Relaxed structures: I-42m Cu2ZnGeSe4(001) on Pmc21 AlInN2(100) [wurtzite (11-20)]

1 cell of Cu2ZnGeSe4(001) on 1 of AlInN2(100), with [100] along [001]; the film is strained by +3.6% and −3.5% in the plane and +0.1% along its normal. The learned potential PET-MAD placed the film on the substrate, for up to three pairs of terminations. DFT then relaxed up to 6 Å on each side of the interface, with the rest of the substrate held and the rest of the film rigid, and the same atoms of each slab alone.

The interface (12 Al, 8 Cu, 4 Ge, 12 In, 24 N, 16 Se and 4 Zn atoms), relaxed in r2SCAN+rVV10:
80
Lattice="5.3682 0 0 0 5.7621 0 0 0 53.76" pbc="T T F"
N 1.823 2.096 6.718
N 4.508 3.668 6.717
Al 0.074 2.176 7.032
Al 2.759 3.588 7.032
In 2.658 0.976 8.303
In 5.342 4.79 8.303
N 4.833 1.093 8.425
N 2.15 4.671 8.425
N 1.902 2.084 10.013
N 4.587 3.679 10.012
Al 0.015 1.969 10.061
Al 2.7 3.794 10.061
In 2.688 1.014 11.674
N 4.87 1.093 11.674
In 0.004 4.748 11.674
N 2.185 4.669 11.674
Al 0.011 1.957 13.318
N 1.888 2.109 13.318
N 4.572 3.653 13.318
Al 2.695 3.805 13.318
In 2.688 1.014 14.962
N 4.87 1.093 14.962
In 0.004 4.748 14.962
N 2.185 4.669 14.962
Al 0.011 1.957 16.606
N 1.888 2.109 16.606
N 4.572 3.653 16.606
Al 2.695 3.805 16.606
In 2.688 1.014 18.25
N 4.87 1.093 18.25
In 0.004 4.748 18.25
N 2.185 4.669 18.25
Al 0.011 1.957 19.894
N 1.888 2.109 19.894
N 4.572 3.653 19.894
Al 2.695 3.805 19.894
In 2.683 0.998 21.532
N 4.858 1.087 21.501
N 2.172 4.654 21.533
In 5.354 4.745 21.556
Al 5.351 1.933 23.17
N 1.868 2.071 23.2
N 4.556 3.642 23.225
Al 2.674 3.77 23.166
N 4.801 1.04 24.688
In 2.729 0.944 24.79
N 2.116 4.639 24.756
In 5.367 4.805 24.823
Cu 2.454 3.453 26.228
Se 1.69 1.496 27.325
Se 4.428 4.387 27.416
Ge 3.278 0.293 28.725
Zn 0.599 3.159 28.835
Se 4.611 1.635 30.233
Se 1.988 4.628 30.209
Cu 3.275 3.113 31.529
Cu 0.597 0.221 31.58
Se 1.915 1.703 32.898
Se 4.638 4.52 32.899
Zn 3.273 0.228 34.341
Ge 0.591 3.109 34.339
Se 4.631 1.706 35.779
Se 1.914 4.515 35.78
Cu 0.591 0.232 37.111
Cu 3.275 3.114 37.14
Se 1.954 1.639 38.471
Se 4.599 4.585 38.471
Ge 3.275 0.228 39.911
Zn 0.589 3.109 39.913
Se 4.598 1.634 41.352
Se 1.947 4.587 41.351
Cu 0.591 0.233 42.712
Cu 3.275 3.113 42.683
Se 1.911 1.696 44.039
Se 4.639 4.531 44.038
Zn 3.274 0.23 45.544
Ge 0.59 3.112 45.472
Se 4.493 1.902 46.95
Se 2.041 4.333 46.95
Cu 0.575 0.23 47.055

The strained slab of I-42m Cu2ZnGeSe4(001) alone (8 Cu, 4 Ge, 16 Se and 4 Zn atoms), relaxed in r2SCAN+rVV10:
32
Lattice="5.3682 0 0 0 5.7621 0 0 0 33.6" pbc="T T F"
Cu 3.278 3.111 6.846
Se 1.816 1.445 6.967
Se 4.739 4.776 6.967
Zn 0.592 3.11 8.389
Ge 3.277 0.229 8.458
Se 4.598 1.648 9.893
Se 1.959 4.569 9.892
Cu 0.596 0.228 11.24
Cu 3.28 3.11 11.223
Se 1.918 1.701 12.577
Se 4.641 4.518 12.577
Zn 3.275 0.226 14.02
Ge 0.594 3.107 14.018
Se 4.634 1.703 15.458
Se 1.917 4.513 15.459
Cu 0.594 0.23 16.79
Cu 3.277 3.112 16.819
Se 1.957 1.637 18.149
Se 4.602 4.582 18.149
Ge 3.278 0.226 19.59
Zn 0.591 3.107 19.592
Se 4.601 1.632 21.03
Se 1.95 4.584 21.03
Cu 0.593 0.231 22.391
Cu 3.278 3.111 22.362
Se 1.914 1.694 23.718
Se 4.641 4.529 23.717
Zn 3.277 0.228 25.223
Ge 0.593 3.11 25.151
Se 4.496 1.9 26.628
Se 2.044 4.331 26.628
Cu 0.578 0.227 26.733

The interface (12 Al, 8 Cu, 4 Ge, 12 In, 24 N, 16 Se and 4 Zn atoms), relaxed in r2SCAN+rVV10:
80
Lattice="5.3682 0 0 0 5.7621 0 0 0 53.76" pbc="T T F"
In 2.756 0.914 6.993
N 4.811 1.071 6.951
N 2.125 4.695 6.953
In 0.07 4.851 6.991
Al 5.357 1.951 8.512
N 1.869 2.113 8.497
N 4.555 3.653 8.496
Al 2.674 3.813 8.513
In 2.675 1.01 10.176
N 4.859 1.095 10.179
N 2.175 4.669 10.181
In 5.359 4.753 10.176
Al 0.011 1.957 11.812
N 1.888 2.109 11.812
N 4.572 3.653 11.812
Al 2.695 3.805 11.812
In 2.688 1.014 13.456
N 4.87 1.093 13.456
In 0.004 4.748 13.456
N 2.185 4.669 13.456
Al 0.011 1.957 15.1
N 1.888 2.109 15.1
N 4.572 3.653 15.1
Al 2.695 3.805 15.1
In 2.688 1.014 16.744
N 4.87 1.093 16.744
In 0.004 4.748 16.744
N 2.185 4.669 16.744
Al 0.011 1.957 18.388
N 1.888 2.109 18.388
N 4.572 3.653 18.388
Al 2.695 3.805 18.388
In 2.688 1.014 20.032
N 4.87 1.093 20.032
In 0.004 4.748 20.032
N 2.185 4.669 20.032
Al 0.011 1.971 21.663
N 1.897 2.085 21.692
N 4.583 3.673 21.684
Al 2.701 3.788 21.652
In 2.685 0.955 23.337
N 4.854 1.111 23.306
N 2.149 4.633 23.285
In 5.348 4.783 23.387
Al 0.03 2.117 24.822
Al 2.749 3.659 24.779
N 1.865 2.035 24.994
N 4.535 3.694 24.97
Cu 2.356 0.722 26.323
Se 1.762 4.366 27.112
Se 4.541 1.411 27.172
Ge 3.41 3.149 28.44
Zn 0.715 0.26 28.649
Se 2.115 1.752 29.97
Se 4.709 4.485 29.998
Cu 3.379 0.214 31.286
Cu 0.706 3.083 31.344
Se 4.747 1.619 32.659
Se 2.024 4.564 32.659
Ge 0.7 0.208 34.099
Zn 3.381 3.089 34.101
Se 2.023 1.613 35.54
Se 4.74 4.566 35.539
Cu 3.384 0.212 36.9
Cu 0.7 3.092 36.871
Se 4.708 1.683 38.23
Se 2.063 4.5 38.231
Zn 0.697 0.208 39.673
Ge 3.384 3.089 39.671
Se 2.056 1.685 41.111
Se 4.707 4.495 41.112
Cu 3.384 0.211 42.443
Cu 0.7 3.093 42.472
Se 4.747 1.63 43.798
Se 2.02 4.556 43.799
Ge 0.699 0.211 45.232
Zn 3.383 3.091 45.304
Se 2.15 1.431 46.71
Se 4.602 4.763 46.71
Cu 0.683 3.09 46.815
